Computed properties of CsGaNH (P3m1)

CsGaNH was built from KGaPH (P3m1; itself a constructed crystal) by replacing K by Cs, then replacing P by N.

Method
Structure relaxed by r2SCAN in our DFT code. Also run on that structure: the hybrid HSE06 (VASP) and RPA@r2SCAN (VASP). Relaxed separately: PBEsol (our DFT code).

Computing times, on virtual CPUs of a shared AMD EPYC server
Method | k-points | One run
r2SCAN (our DFT code) | 8×8×4 | 20 s on 1 CPU
PBEsol (our DFT code) | 8×8×4 | 13 s on 1 CPU
r2SCAN+D4 (VASP) | 8×8×4 | not given
TASK (VASP) | 8×8×4 | not given
HSE06 (VASP) | 4×4×2 | not given
M06 (VASP) | 4×4×2 | not given
RPA@r2SCAN (VASP) | n/a | not given
One run is the wall time to compute the 4-atom cell from scratch, at fixed geometry with those k-points, plus any analysis of its bands, orbitals and charges, which differs between methods. The RPA's time for a cell covers about twenty starts of its program, on the primitive cell and several k-meshes, which count as one run.

The RPA's numerical error is about 5 meV per atom in a crystal with a clear gap and 15 in one without, or at times three times that, so it doesn't resolve smaller differences.

Structure
The crystal is trigonal (P3m1). Its primitive cell in POSCAR format:
CsGaNH
1.0
3.3886 0 0
-1.6943 2.9346 0
0 0 6.6571
H N Cs Ga
1 1 1 1
Direct
0.3333 0.6667 0.2553
0.6667 0.3333 0.5909
0 0 0.9452
0.3333 0.6667 0.5021

Properties
Property | Method and value
Band gap (eV) | r2SCAN gives 1.41, HSE06 gives 2.04, PBEsol gives 1.02
Formation energy (eV/atom) | r2SCAN gives −0.130, PBEsol gives −0.118, RPA@r2SCAN gives −0.138
Volume per atom (Å³) | r2SCAN gives 16.55, PBEsol gives 16.12
Mean static permittivity | r2SCAN gives 11.1, PBEsol gives 11.9
Bulk modulus (GPa) | PBEsol gives 64
Harmonic-mean electron mass (m_e) | PBEsol gives 0.451
Harmonic-mean hole mass (m_e) | r2SCAN gives 0.61, PBEsol gives 0.51
Mean electronic permittivity | r2SCAN gives 5.21, PBEsol gives 5.87
Shear modulus (GPa) | PBEsol gives 45
Debye temperature from elasticity (K) | PBEsol gives 371

In r2SCAN the gap is indirect; the valence edge is mainly N p. M06 typically makes a semiconductor's gap 0.5 eV too wide. The hybrid M06 in the program VASP disagrees on the band gap, giving 2.83 eV. The cohesive energies that follow leave out zero-point motion and spin-orbit coupling. Auxiliary-field quantum Monte Carlo (AFQMC, in our DFT code with VASP) gives a cohesive energy of 2.90 ± 0.06 eV/atom at the r2SCAN geometry, while PBEsol gives 3.01, r2SCAN gives 2.78, Hartree-Fock gives 1.28 and the RPA on Hartree-Fock's orbitals gives 2.53.

Stability
At 0 K, r2SCAN finds no imaginary vibration at the zone centre.